Relaxed structures: Cmc21 K2Se3(110) on Fm-3m BaF2(111)

2 cells of K2Se3(110) on 6 of BaF2(111), with [001] along [1-21]; the film is strained by +1.5% and −0.5% in the plane and −0.3% along its normal. The learned potential PET-MAD placed the film on the substrate, for up to three pairs of terminations. DFT then relaxed up to 6 Å on each side of the interface, with the rest of the substrate held and the rest of the film rigid, and the same atoms of each slab alone.

The interface (36 Ba, 72 F, 32 K and 48 Se atoms), relaxed in r2SCAN+rVV10:
188
Lattice="0 7.5386 0 -13.0572 0 0 0 0 60.48" pbc="T T F"
F -10.88 3.768 7.605
F -6.528 3.768 7.605
F -2.176 3.768 7.605
F -8.704 7.537 7.605
F -4.352 7.537 7.605
F 0 7.537 7.605
Ba -10.884 1.251 8.431
Ba -6.532 1.251 8.431
Ba -2.179 1.251 8.431
Ba -8.708 5.02 8.431
Ba -4.355 5.02 8.431
Ba -0.003 5.02 8.431
F -8.706 2.509 9.338
F -4.353 2.509 9.338
F -0.001 2.509 9.338
F -10.882 6.278 9.338
F -6.529 6.278 9.338
F -2.177 6.278 9.338
F -10.88 1.258 11.075
F -6.528 1.258 11.075
F -2.175 1.258 11.075
F -8.704 5.028 11.075
F -4.352 5.028 11.075
F 0.001 5.028 11.075
Ba -8.709 2.512 11.984
Ba -4.357 2.512 11.984
Ba -0.004 2.512 11.984
Ba -10.886 6.282 11.984
Ba -6.533 6.282 11.984
Ba -2.181 6.282 11.984
F -8.705 0 12.885
F -4.352 0 12.885
F 0 0 12.885
F -10.881 3.769 12.885
F -6.529 3.769 12.885
F -2.176 3.769 12.885
F -8.705 2.513 14.662
F -4.352 2.513 14.662
F 0 2.513 14.662
F -10.881 6.282 14.662
F -6.529 6.282 14.662
F -2.176 6.282 14.662
Ba -8.705 0 15.551
Ba -4.352 0 15.551
Ba 0 0 15.551
Ba -10.881 3.769 15.551
Ba -6.529 3.769 15.551
Ba -2.176 3.769 15.551
F -10.881 1.256 16.439
F -6.529 1.256 16.439
F -2.176 1.256 16.439
F -8.705 5.026 16.439
F -4.352 5.026 16.439
F 0 5.026 16.439
F -8.705 0 18.216
F -4.352 0 18.216
F 0 0 18.216
F -10.881 3.769 18.216
F -6.529 3.769 18.216
F -2.176 3.769 18.216
Ba -10.881 1.256 19.104
Ba -6.529 1.256 19.104
Ba -2.176 1.256 19.104
Ba -8.705 5.026 19.104
Ba -4.352 5.026 19.104
Ba 0 5.026 19.104
F -8.705 2.513 19.993
F -4.352 2.513 19.993
F 0 2.513 19.993
F -10.881 6.282 19.993
F -6.529 6.282 19.993
F -2.176 6.282 19.993
F -10.881 1.256 21.77
F -6.529 1.256 21.77
F -2.176 1.256 21.77
F -8.705 5.026 21.77
F -4.352 5.026 21.77
F 0 5.026 21.77
Ba -8.716 2.497 22.64
Ba -4.334 2.507 22.658
Ba -0.01 2.523 22.686
Ba -10.887 6.29 22.68
Ba -6.526 6.288 22.677
Ba -2.173 6.288 22.674
F -6.527 3.745 23.507
F -4.335 0.002 23.6
F -0.01 0.027 23.619
F -10.882 3.774 23.571
F -2.18 3.797 23.61
F -8.712 7.517 23.559
F -8.734 2.45 25.261
F -4.314 2.521 25.293
F -0.021 2.602 25.336
F -10.928 6.286 25.331
F -6.492 6.255 25.306
F -2.163 6.298 25.328
Ba -6.54 3.653 26.09
Ba -10.852 3.774 26.192
Ba -8.719 7.506 26.239
Ba -4.307 0.008 26.262
Ba -0.03 0.081 26.28
Ba -2.206 3.852 26.277
F -2.191 1.4 26.938
F -8.592 4.903 26.906
F -6.501 1.192 27.016
F -10.904 1.311 27.003
F -13.001 5.049 27.213
F -4.582 4.978 27.165
Se -9.214 6.332 29.347
Se -2.279 6.395 29.28
K -5.884 5.628 29.354
K -12.359 5.48 29.644
Se -3.774 0.332 30.381
Se -10.46 0.362 30.619
Se -6.202 2.829 31.163
K -2.96 3.699 31.224
Se -12.703 2.746 31.323
K -9.486 3.663 31.286
Se -4.521 6.629 32.28
K -7.771 0.009 32.383
K -1.239 0.01 32.409
Se -11.062 6.619 32.523
Se -6.786 4.224 33.024
Se -0.303 4.213 33.106
K -5.095 1.704 34.342
Se -8.316 2.839 34.258
Se -1.878 2.834 34.283
K -11.631 1.722 34.42
K -10.157 5.461 35.393
K -3.629 5.461 35.393
Se -6.864 6.61 35.483
Se -0.335 6.61 35.483
Se -8.418 0.471 36.66
Se -1.89 0.471 36.66
K -7.464 3.807 37.34
K -0.935 3.807 37.34
Se -10.661 2.825 37.419
Se -4.132 2.825 37.419
Se -9.126 6.603 38.468
Se -2.598 6.603 38.468
K -12.327 0.036 38.551
K -5.798 0.036 38.551
Se -11.367 4.23 39.228
Se -4.838 4.23 39.228
Se -12.929 2.841 40.409
Se -6.4 2.841 40.409
K -9.631 1.691 40.497
K -3.102 1.691 40.497
K -8.217 5.461 41.514
K -1.688 5.461 41.514
Se -11.451 6.61 41.603
Se -4.923 6.61 41.603
Se -13.006 0.471 42.781
Se -6.478 0.471 42.781
Se -8.72 2.825 43.539
Se -2.191 2.825 43.539
K -12.051 3.807 43.461
K -5.523 3.807 43.461
Se -7.185 6.603 44.589
Se -0.657 6.603 44.589
K -10.386 0.036 44.672
K -3.857 0.036 44.672
Se -9.426 4.23 45.35
Se -2.898 4.23 45.35
Se -10.988 2.841 46.53
Se -4.459 2.841 46.53
K -7.69 1.691 46.618
K -1.161 1.691 46.618
K -12.805 5.461 47.635
K -6.276 5.461 47.635
Se -9.511 6.61 47.724
Se -2.982 6.61 47.724
Se -11.08 0.44 48.929
Se -4.552 0.44 48.929
Se -6.821 2.831 49.625
Se -0.292 2.831 49.625
K -10.127 3.76 49.614
K -3.599 3.76 49.614
K -8.378 7.426 50.75
K -1.849 7.426 50.75
Se -11.691 6.599 50.787
Se -5.163 6.599 50.787
Se -7.562 4.029 51.553
Se -1.033 4.029 51.553
K -11.97 1.847 52.627
K -5.442 1.847 52.627
Se -8.745 2.438 52.848
Se -2.216 2.438 52.848

The strained slab of Cmc21 K2Se3(110) alone (32 K and 48 Se atoms), relaxed in r2SCAN+rVV10:
80
Lattice="0 7.5386 0 -13.0572 0 0 0 0 38.4" pbc="T T F"
Se -9.152 6.281 7.406
Se -2.624 6.28 7.405
K -12.45 5.631 7.592
K -5.922 5.63 7.592
Se -10.393 0.311 8.668
Se -3.864 0.31 8.667
Se -12.74 2.841 9.438
Se -6.212 2.841 9.439
K -9.524 3.696 9.451
K -2.996 3.695 9.45
K -7.8 0.029 10.59
K -1.271 0.03 10.589
Se -11.089 6.628 10.592
Se -4.56 6.628 10.592
Se -6.849 4.252 11.266
Se -0.321 4.252 11.266
Se -8.396 2.856 12.464
Se -1.867 2.856 12.464
K -11.664 1.733 12.572
K -5.136 1.733 12.572
K -10.224 5.488 13.589
K -3.695 5.488 13.589
Se -6.93 6.636 13.679
Se -0.401 6.636 13.679
Se -8.485 0.497 14.856
Se -1.956 0.497 14.856
K -7.53 3.833 15.536
K -1.001 3.833 15.536
Se -10.727 2.851 15.615
Se -4.198 2.851 15.615
K -12.393 0.062 16.747
K -5.864 0.062 16.747
Se -9.192 6.63 16.664
Se -2.664 6.63 16.664
Se -11.433 4.256 17.424
Se -4.905 4.256 17.424
Se -12.995 2.867 18.605
Se -6.466 2.867 18.605
K -9.697 1.717 18.693
K -3.168 1.717 18.693
K -8.283 5.488 19.71
K -1.754 5.488 19.71
Se -11.518 6.636 19.799
Se -4.989 6.636 19.799
Se -6.544 0.497 20.977
Se -0.015 0.497 20.977
Se -8.786 2.851 21.735
Se -2.257 2.851 21.735
K -12.118 3.833 21.657
K -5.589 3.833 21.657
Se -7.252 6.63 22.785
Se -0.723 6.63 22.785
K -10.452 0.062 22.868
K -3.924 0.062 22.868
Se -9.492 4.256 23.546
Se -2.964 4.256 23.546
Se -11.054 2.867 24.726
Se -4.526 2.867 24.726
K -7.756 1.717 24.814
K -1.228 1.717 24.814
K -12.871 5.488 25.831
K -6.342 5.488 25.831
Se -9.577 6.636 25.92
Se -3.048 6.636 25.92
Se -11.147 0.466 27.125
Se -4.618 0.466 27.125
Se -6.887 2.858 27.821
Se -0.359 2.858 27.821
K -10.194 3.787 27.81
K -3.665 3.787 27.81
K -8.444 7.452 28.946
K -1.915 7.452 28.946
Se -11.758 6.625 28.983
Se -5.229 6.625 28.983
Se -7.628 4.056 29.749
Se -1.099 4.056 29.749
K -12.037 1.873 30.823
K -5.508 1.873 30.823
Se -8.811 2.464 31.044
Se -2.282 2.464 31.044
